Relaxed structures from a DFT study of interstitial H at the metastable form of the coincidence interface of C54 TiSi2(001) with N-terminated TiN(111)

They can include metastable forms and reference structures, such as a clean host or a free molecule. Learned potentials proposed many of the starting structures, and made any amorphous part.

A slab (HN76Si80Ti97, net moment 0.4 μB), relaxed in r2SCAN with the first 59 atoms held:
254
Lattice="11.873 4.1324 0 2.3153 12.3972 0 0 0 33.23" pbc="T T F"
Ti 6.681 12.847 12.448
Ti 1.513 0.639 12.522
Ti 5.979 2.877 12.541
Ti 7.616 5.262 12.514
Ti 4.733 5.464 12.549
Ti 12.098 7.407 12.549
Ti 9.21 7.651 12.517
Ti 6.356 7.856 12.505
Ti 3.435 8.077 12.505
Ti 7.928 10.238 12.548
Ti 5.11 10.427 12.481
Ti 3.102 3.053 12.57
Ti 10.534 5.026 12.566
Ti 1.791 5.681 12.616
Ti 10.799 10.035 12.579
Ti 2.23 10.663 12.608
Ti 12.423 12.433 12.615
Ti 9.538 12.677 12.582
Ti 11.206 15.053 12.567
N 4.486 2.087 13.59
N 1.609 2.26 13.645
N 10.602 6.675 13.614
N 7.726 6.929 13.596
N 1.984 7.333 13.628
N 6.113 4.529 13.705
N 6.452 9.472 13.668
N 5.291 12.108 13.702
N 9.004 4.4 13.827
N 9.258 9.31 13.815
N 3.703 9.65 13.781
N 10.833 11.763 13.75
N 7.948 11.984 13.769
N 2.391 12.278 13.806
N 9.711 14.342 13.759
N 12.093 9.033 13.856
N 12.606 14.183 13.867
N 3.217 4.712 14.22
N 4.814 7.095 14.188
Si 4.128 8.533 15.147
Ti 4.155 11.219 15.131
Si 6.618 12.36 15.052
Ti 9.077 11.016 15.167
Si 8.97 5.514 15.3
Ti 6.744 7.011 15.324
Ti 11.276 15.274 15.314
Si 1.839 1.852 15.378
Ti 4.311 2.91 15.352
Si 6.627 4.293 15.409
Si 4.253 5.746 15.351
Ti 11.431 7.12 15.373
Si 9.136 8.355 15.383
Si 6.536 9.832 15.397
Si 11.361 12.067 15.446
Si 13.204 13.62 15.448
Si 9.004 14.188 15.393
Si 11.645 4.557 15.455
Ti 1.834 7.019 15.526
Si 11.561 9.672 15.485
Si 1.997 4.238 15.583
N 4.492 2.131 6.512
N 1.606 2.35 6.52
N 8.991 4.295 6.523
N 6.107 4.516 6.523
N 3.222 4.738 6.53
N 10.604 6.695 6.522
N 7.722 6.906 6.512
N 4.834 7.121 6.518
N 1.954 7.342 6.543
N 12.217 9.093 6.538
N 9.342 9.304 6.518
N 6.456 9.517 6.503
N 3.566 9.732 6.517
N 10.96 11.694 6.539
N 8.079 11.915 6.509
N 5.188 12.133 6.5
N 2.306 12.348 6.519
N 12.568 14.083 6.536
N 9.697 14.304 6.526
Ti 2.987 1.401 7.331
Ti 11.981 5.747 7.349
Ti 9.1 5.964 7.343
Ti 6.218 6.186 7.342
Ti 7.836 8.576 7.332
Ti 4.951 8.792 7.333
Ti 9.45 10.969 7.347
Ti 6.569 11.188 7.317
Ti 3.688 11.401 7.332
Ti 8.185 13.583 7.337
Ti 7.484 3.576 7.351
Ti 4.6 3.795 7.351
Ti 1.721 4.011 7.361
Ti 3.334 6.402 7.363
Ti 10.717 8.356 7.354
Ti 2.071 9.008 7.37
Ti 12.329 10.752 7.383
Ti 11.067 13.358 7.368
Ti 12.682 15.75 7.355
N 1.493 0.676 8.874
N 5.998 2.849 8.876
N 3.105 3.077 8.881
N 10.494 5.024 8.886
N 7.62 5.236 8.88
N 4.72 5.457 8.894
N 1.838 5.677 8.906
N 12.101 7.426 8.885
N 9.222 7.636 8.881
N 6.335 7.842 8.867
N 3.452 8.063 8.886
N 10.834 10.031 8.911
N 7.962 10.245 8.867
N 5.07 10.464 8.858
N 2.19 10.673 8.89
N 12.447 12.419 8.912
N 9.58 12.639 8.891
N 6.693 12.862 8.865
N 11.199 15.027 8.9
Ti 4.495 2.157 10.019
Ti 1.605 2.348 10.042
Ti 9 4.295 10.035
Ti 10.609 6.686 10.038
Ti 7.711 6.892 10.024
Ti 4.83 7.116 10.024
Ti 9.339 9.3 10.03
Ti 6.451 9.513 10.016
Ti 3.571 9.724 10.036
Ti 8.079 11.912 10.008
Ti 5.183 12.124 9.986
Ti 9.697 14.315 10.037
Ti 6.108 4.52 10.07
Ti 3.228 4.74 10.069
Ti 1.955 7.326 10.096
Ti 12.222 9.089 10.064
Ti 10.96 11.697 10.091
Ti 2.311 12.333 10.059
Ti 12.584 14.077 10.069
N 6.578 11.177 11.228
N 2.993 1.411 11.26
N 7.504 3.576 11.299
N 4.599 3.806 11.309
N 1.728 4.014 11.32
N 12.001 5.738 11.29
N 9.12 5.966 11.294
N 6.206 6.178 11.291
N 3.331 6.391 11.328
N 10.718 8.375 11.299
N 7.827 8.576 11.267
N 4.96 8.772 11.256
N 2.068 9.005 11.328
N 9.433 10.984 11.322
N 3.706 11.385 11.295
N 11.063 13.375 11.332
N 8.192 13.595 11.264
N 12.706 15.745 11.328
N 12.322 10.753 11.353
Ti 3.023 9.071 17.381
Ti 7.819 9.073 17.43
Si 7.785 11.807 17.415
Ti 10.165 13.197 17.444
Ti 5.478 13.25 17.37
Si 7.786 3.54 17.546
Ti 5.461 4.985 17.478
Ti 10.214 4.955 17.467
Si 7.914 6.37 17.544
Si 5.428 7.72 17.478
Si 10.211 10.432 17.545
Si 5.452 10.574 17.466
Si 3 11.789 17.471
Si 12.572 14.675 17.531
Si 5.508 2.24 17.576
Si 0.788 2.267 17.623
Si 3.119 3.589 17.588
Si 3.149 6.338 17.554
Si 10.185 7.665 17.591
Ti 12.629 9.091 17.654
Si 12.509 11.771 17.699
Si 3.13 2.186 19.631
Si 5.518 6.377 19.6
Si 3.01 7.745 19.611
Si 7.84 7.698 19.625
Ti 5.446 9.116 19.591
Si 3.102 10.477 19.599
Si 7.892 10.493 19.572
Si 5.391 11.854 19.577
Ti 7.822 13.199 19.64
Ti 0.726 0.792 19.668
Si 0.698 3.543 19.745
Si 5.451 3.566 19.66
Si 10.159 3.584 19.654
Ti 3.103 4.979 19.683
Ti 7.848 4.954 19.669
Si 10.266 6.331 19.669
Ti 10.216 9.079 19.719
Si 10.147 11.808 19.662
Ti 12.541 13.256 19.7
Si 10.213 14.606 19.663
Si 12.585 10.491 19.762
Ti 4.256 7.036 21.682
Si 6.672 8.397 21.703
Si 4.229 9.797 21.739
Ti 6.624 11.125 21.678
Ti 13.762 15.309 21.737
Si 4.276 1.537 21.752
Ti 1.95 2.86 21.817
Ti 6.654 2.891 21.817
Si 4.307 4.276 21.793
Si 9.066 4.267 21.793
Si 11.403 5.616 21.84
Si 1.881 5.676 21.812
Si 6.622 5.653 21.771
Ti 9.056 7.037 21.796
Si 1.901 8.433 21.841
Si 4.311 12.525 21.796
Si 9.044 12.563 21.848
Si 11.419 8.427 21.888
Si 8.972 9.761 21.855
Ti 11.35 11.158 21.877
Si 11.299 13.874 21.878
Si 4.269 8.384 23.723
Si 6.585 12.428 23.708
Si 1.795 4.327 23.848
Si 4.282 5.714 23.778
Si 6.773 9.704 23.818
Si 11.599 4.308 23.938
Si 6.589 4.41 23.908
Si 9.194 5.655 23.882
Ti 6.612 7.067 23.909
Si 8.894 8.394 23.946
Si 13.664 14.097 23.884
Si 1.979 1.367 24.027
Ti 4.219 3.025 24.017
Ti 1.963 7.048 24.037
Ti 11.477 7.013 24.045
Si 11.577 9.726 24.019
Ti 4.332 11.101 24.018
Si 8.6 13.825 24.015
Ti 11.336 15.316 24.015
Ti 8.934 11.14 24.088
Si 11.57 12.431 24.073
Si 3.072 8.967 25.672
Si 10.019 13.04 25.733
Si 2.896 5.162 25.788
Si 5.543 8.747 25.776
Si 10.099 9.234 25.793
Si 2.004 2.867 25.947
Ti 5.42 5.532 25.945
Si 7.868 5.464 25.886
Si 6.547 10.937 25.867
Ti 6.278 13.467 25.86
Ti 6.764 3.037 26.001
Ti 10.169 4.468 25.968
Ti 12.479 13.854 26.038
Si 9.994 6.947 26.201
Si 4.385 3.386 26.746
H 12.747 15.379 27.11

A slab (HN76Si80Ti97, net moment 1.3 μB), relaxed in r2SCAN with the first 59 atoms held:
254
Lattice="11.873 4.1324 0 2.3153 12.3972 0 0 0 33.23" pbc="T T F"
Ti 6.681 12.847 12.448
Ti 1.513 0.639 12.522
Ti 5.979 2.877 12.541
Ti 7.616 5.262 12.514
Ti 4.733 5.464 12.549
Ti 12.098 7.407 12.549
Ti 9.21 7.651 12.517
Ti 6.356 7.856 12.505
Ti 3.435 8.077 12.505
Ti 7.928 10.238 12.548
Ti 5.11 10.427 12.481
Ti 3.102 3.053 12.57
Ti 10.534 5.026 12.566
Ti 1.791 5.681 12.616
Ti 10.799 10.035 12.579
Ti 2.23 10.663 12.608
Ti 12.423 12.433 12.615
Ti 9.538 12.677 12.582
Ti 11.206 15.053 12.567
N 4.486 2.087 13.59
N 1.609 2.26 13.645
N 10.602 6.675 13.614
N 7.726 6.929 13.596
N 1.984 7.333 13.628
N 6.113 4.529 13.705
N 6.452 9.472 13.668
N 5.291 12.108 13.702
N 9.004 4.4 13.827
N 9.258 9.31 13.815
N 3.703 9.65 13.781
N 10.833 11.763 13.75
N 7.948 11.984 13.769
N 2.391 12.278 13.806
N 9.711 14.342 13.759
N 12.093 9.033 13.856
N 12.606 14.183 13.867
N 3.217 4.712 14.22
N 4.814 7.095 14.188
Si 4.128 8.533 15.147
Ti 4.155 11.219 15.131
Si 6.618 12.36 15.052
Ti 9.077 11.016 15.167
Si 8.97 5.514 15.3
Ti 6.744 7.011 15.324
Ti 11.276 15.274 15.314
Si 1.839 1.852 15.378
Ti 4.311 2.91 15.352
Si 6.627 4.293 15.409
Si 4.253 5.746 15.351
Ti 11.431 7.12 15.373
Si 9.136 8.355 15.383
Si 6.536 9.832 15.397
Si 11.361 12.067 15.446
Si 13.204 13.62 15.448
Si 9.004 14.188 15.393
Si 11.645 4.557 15.455
Ti 1.834 7.019 15.526
Si 11.561 9.672 15.485
Si 1.997 4.238 15.583
N 4.492 2.131 6.512
N 1.606 2.35 6.52
N 8.991 4.295 6.523
N 6.107 4.516 6.523
N 3.222 4.738 6.53
N 10.604 6.695 6.522
N 7.722 6.906 6.512
N 4.834 7.121 6.518
N 1.954 7.342 6.543
N 12.217 9.093 6.538
N 9.342 9.304 6.518
N 6.456 9.517 6.503
N 3.566 9.732 6.517
N 10.96 11.694 6.539
N 8.079 11.915 6.509
N 5.188 12.133 6.5
N 2.307 12.348 6.519
N 12.568 14.083 6.536
N 9.697 14.304 6.526
Ti 2.987 1.401 7.331
Ti 11.981 5.747 7.349
Ti 9.1 5.964 7.343
Ti 6.218 6.186 7.342
Ti 7.836 8.576 7.332
Ti 4.951 8.792 7.333
Ti 9.45 10.969 7.347
Ti 6.569 11.188 7.317
Ti 3.688 11.401 7.332
Ti 8.185 13.583 7.337
Ti 7.484 3.576 7.351
Ti 4.6 3.794 7.351
Ti 1.721 4.011 7.361
Ti 3.334 6.402 7.363
Ti 10.717 8.356 7.354
Ti 2.071 9.008 7.37
Ti 12.329 10.752 7.383
Ti 11.067 13.358 7.368
Ti 12.682 15.75 7.355
N 1.493 0.676 8.874
N 5.998 2.849 8.876
N 3.106 3.077 8.881
N 10.494 5.024 8.887
N 7.62 5.236 8.879
N 4.72 5.457 8.894
N 1.838 5.677 8.906
N 12.101 7.426 8.886
N 9.222 7.636 8.881
N 6.335 7.842 8.867
N 3.453 8.063 8.886
N 10.834 10.031 8.911
N 7.962 10.245 8.867
N 5.07 10.464 8.857
N 2.19 10.673 8.89
N 12.447 12.419 8.912
N 9.579 12.639 8.891
N 6.693 12.863 8.865
N 11.199 15.027 8.9
Ti 4.495 2.157 10.019
Ti 1.605 2.348 10.043
Ti 9 4.295 10.035
Ti 10.61 6.686 10.037
Ti 7.711 6.892 10.023
Ti 4.83 7.116 10.023
Ti 9.338 9.3 10.03
Ti 6.451 9.513 10.016
Ti 3.571 9.724 10.036
Ti 8.079 11.912 10.008
Ti 5.182 12.124 9.986
Ti 9.697 14.315 10.037
Ti 6.108 4.52 10.07
Ti 3.227 4.74 10.069
Ti 1.956 7.326 10.096
Ti 12.222 9.089 10.064
Ti 10.96 11.697 10.091
Ti 2.312 12.333 10.06
Ti 12.584 14.076 10.069
N 6.578 11.177 11.229
N 2.993 1.411 11.26
N 7.504 3.575 11.299
N 4.599 3.806 11.309
N 1.727 4.014 11.32
N 12.001 5.738 11.29
N 9.12 5.966 11.294
N 6.206 6.178 11.291
N 3.331 6.391 11.327
N 10.719 8.375 11.299
N 7.827 8.576 11.267
N 4.96 8.772 11.256
N 2.069 9.005 11.328
N 9.433 10.984 11.322
N 3.706 11.385 11.295
N 11.064 13.375 11.332
N 8.193 13.594 11.264
N 12.706 15.745 11.328
N 12.322 10.753 11.353
Ti 3.023 9.061 17.383
Ti 7.816 9.077 17.433
Si 7.789 11.817 17.416
Ti 10.167 13.201 17.44
Ti 5.476 13.252 17.371
Si 7.787 3.542 17.547
Ti 5.463 4.988 17.494
Ti 10.213 4.957 17.456
Si 5.426 7.713 17.493
Si 10.205 10.437 17.533
Si 5.45 10.573 17.469
Si 3.003 11.78 17.458
Si 12.568 14.672 17.519
Si 5.505 2.249 17.585
Si 0.789 2.278 17.609
Si 3.119 3.591 17.6
Si 3.148 6.329 17.569
Si 7.909 6.378 17.552
Si 10.187 7.668 17.573
Ti 12.629 9.093 17.647
Si 12.511 11.764 17.695
Ti 0.724 0.797 19.627
Si 3.138 2.184 19.646
Si 10.159 3.591 19.627
Si 10.241 6.335 19.641
Si 3.042 7.728 19.631
Si 7.806 7.71 19.635
Ti 5.449 9.113 19.601
Si 3.12 10.465 19.58
Si 7.852 10.497 19.578
Si 10.161 11.813 19.641
Si 5.393 11.855 19.576
Ti 7.798 13.206 19.649
Si 0.698 3.55 19.731
Si 5.444 3.559 19.689
Ti 3.108 4.967 19.718
Ti 7.834 4.955 19.673
Si 5.513 6.379 19.651
Ti 10.21 9.082 19.688
Ti 12.558 13.25 19.679
Si 10.197 14.6 19.652
Si 12.61 10.489 19.761
Si 4.216 9.764 21.73
Ti 6.606 11.152 21.718
Si 4.279 12.545 21.74
Ti 13.753 15.292 21.682
Si 4.268 1.496 21.828
Ti 1.928 2.874 21.813
Ti 6.694 2.909 21.833
Si 9.092 4.29 21.768
Si 1.868 5.645 21.84
Si 6.592 5.612 21.827
Si 11.398 5.684 21.756
Ti 4.246 7.008 21.768
Ti 9.036 7.043 21.763
Si 1.915 8.403 21.823
Si 6.661 8.431 21.763
Si 8.965 9.794 21.773
Si 9.036 12.545 21.785
Si 11.329 13.889 21.821
Si 4.32 4.25 21.874
Si 11.405 8.444 21.85
Ti 11.365 11.153 21.864
Si 11.448 4.251 23.737
Si 4.398 8.388 23.834
Si 13.68 14.033 23.831
Si 1.754 4.285 23.876
Si 9.094 5.609 23.912
Si 4.381 5.676 23.898
Ti 6.687 7.036 23.939
Si 8.793 8.499 23.861
Ti 4.237 11.162 23.894
Si 6.61 12.444 23.89
Si 11.572 12.574 23.938
Si 8.722 13.777 23.893
Ti 11.385 15.31 23.934
Si 1.798 1.375 23.98
Ti 11.327 7.114 23.998
Si 6.628 9.78 23.952
Ti 9.028 11.132 23.961
Ti 4.154 2.898 24.094
Si 6.873 4.468 24.106
Ti 1.917 7.031 24.05
Si 11.585 9.789 24.059
H 12.449 10.666 25.227
Si 3.235 9.317 25.703
Si 10.005 9.263 25.716
Si 10.059 12.892 25.673
Si 2.935 5.004 25.799
Ti 10.921 5.194 25.886
Si 9.109 7.024 25.883
Si 1.555 2.755 25.964
Ti 6.627 2.777 25.986
Si 5.607 10.523 26.02
Ti 5.585 13.192 25.998
Ti 12.422 13.987 26
Ti 5.498 5.229 26.095
Si 5.396 7.97 26.059
Si 8.776 3.973 26.377
Si 4.197 3.097 26.738
